Relaxed structures: C2/m NbSb2(20-1) on P4/nmm ZrSiS(001)

2 cells of NbSb2(20-1) on 4 of ZrSiS(001), with [010] along [100]; the film is strained by −3.0% and −3.1% in the plane and +2.1% along its normal. The learned potential PET-MAD placed the film on the substrate, for up to three pairs of terminations. DFT then relaxed up to 6 Å on each side of the interface, with the rest of the substrate held and the rest of the film rigid, and the same atoms of each slab alone.

The interface (12 Nb, 16 S, 24 Sb, 16 Si and 16 Zr atoms), relaxed in r2SCAN+rVV10:
84
Lattice="3.5438 0 0 0 14.1752 0 0 0 43.2" pbc="T T F"
S 1.773 0.002 6.672
S 1.773 3.546 6.672
S 1.773 7.09 6.672
S 1.773 10.634 6.672
Zr 0.002 1.774 7.628
Zr 0.002 5.317 7.628
Zr 0.002 8.861 7.628
Zr 0.002 12.405 7.628
Si 3.542 0.001 9.789
Si 1.772 1.772 9.789
Si 3.542 3.545 9.789
Si 1.772 5.316 9.789
Si 3.542 7.088 9.789
Si 1.772 8.859 9.789
Si 3.542 10.632 9.789
Si 1.772 12.403 9.789
Zr 1.772 0 11.95
Zr 1.772 3.544 11.95
Zr 1.772 7.088 11.95
Zr 1.772 10.631 11.95
S 0 1.772 12.834
S 0 5.316 12.834
S 0 8.86 12.834
S 0 12.403 12.834
S 1.772 0 14.817
S 1.772 3.544 14.817
S 1.772 7.088 14.817
S 1.772 10.631 14.817
Zr 0 1.772 15.701
Zr 0 5.316 15.701
Zr 0 8.86 15.701
Zr 0 12.403 15.701
Si 1.769 1.769 17.885
Si 0.007 3.547 17.873
Si 1.784 5.317 17.891
Si 0.013 7.081 17.886
Si 1.775 8.856 17.885
Si 3.537 10.635 17.873
Si 1.76 12.404 17.89
Si 3.531 14.169 17.885
Zr 1.795 3.542 20.042
Zr 1.749 10.63 20.041
Zr 1.734 0 20.07
Zr 1.809 7.088 20.071
S 3.514 1.781 20.91
S 0.03 8.87 20.91
S 0.085 5.29 21.029
S 3.458 12.378 21.027
Sb 1.024 0.188 23.475
Sb 2.505 7.276 23.473
Sb 2.514 3.227 23.598
Sb 1.015 10.314 23.599
Nb 0.795 5.279 24.44
Nb 2.733 12.367 24.44
Nb 2.703 1.007 25.599
Nb 0.826 8.095 25.598
Sb 0.902 3.081 26.173
Sb 2.627 10.168 26.173
Sb 2.593 6.051 26.576
Sb 0.937 13.139 26.576
Sb 2.652 0.85 28.578
Sb 0.88 7.937 28.578
Sb 0.881 3.832 28.898
Sb 2.653 10.919 28.898
Nb 2.65 5.905 29.551
Nb 0.878 12.993 29.551
Nb 0.881 1.654 30.746
Nb 2.653 8.741 30.746
Sb 2.653 3.725 31.402
Sb 0.881 10.812 31.402
Sb 0.88 6.707 31.721
Sb 2.652 13.794 31.721
Sb 0.881 1.517 33.701
Sb 2.653 8.605 33.701
Sb 2.652 4.502 34.092
Sb 0.881 11.59 34.092
Nb 0.881 6.572 34.66
Nb 2.653 13.66 34.66
Nb 2.651 2.277 35.808
Nb 0.879 9.365 35.808
Sb 0.882 4.384 36.661
Sb 2.654 11.472 36.661
Sb 0.876 0.285 36.928
Sb 2.648 7.373 36.928

The strained slab of C2/m NbSb2(20-1) alone (12 Nb and 24 Sb atoms), relaxed in r2SCAN+rVV10:
36
Lattice="3.5438 0 0 0 14.1752 0 0 0 26.88" pbc="T T F"
Sb 0.887 0.225 6.725
Sb 2.659 7.312 6.725
Sb 2.659 3.176 6.826
Sb 0.887 10.264 6.826
Nb 0.887 5.274 7.739
Nb 2.659 12.361 7.739
Nb 2.659 0.958 8.913
Nb 0.887 8.046 8.913
Sb 0.887 3.046 9.442
Sb 2.659 10.133 9.442
Sb 2.659 6.004 9.873
Sb 0.887 13.092 9.873
Sb 2.659 0.808 11.87
Sb 0.888 7.895 11.87
Sb 0.888 3.79 12.189
Sb 2.66 10.877 12.189
Nb 2.658 5.863 12.843
Nb 0.886 12.951 12.843
Nb 0.889 1.612 14.038
Nb 2.661 8.699 14.038
Sb 2.661 3.682 14.694
Sb 0.889 10.77 14.694
Sb 0.888 6.665 15.013
Sb 2.659 13.752 15.013
Sb 0.889 1.475 16.993
Sb 2.661 8.563 16.993
Sb 2.66 4.46 17.384
Sb 0.888 11.548 17.384
Nb 0.888 6.53 17.952
Nb 2.66 13.618 17.952
Nb 2.659 2.235 19.1
Nb 0.887 9.322 19.1
Sb 0.89 4.342 19.953
Sb 2.662 11.429 19.953
Sb 0.884 0.243 20.22
Sb 2.656 7.331 20.22
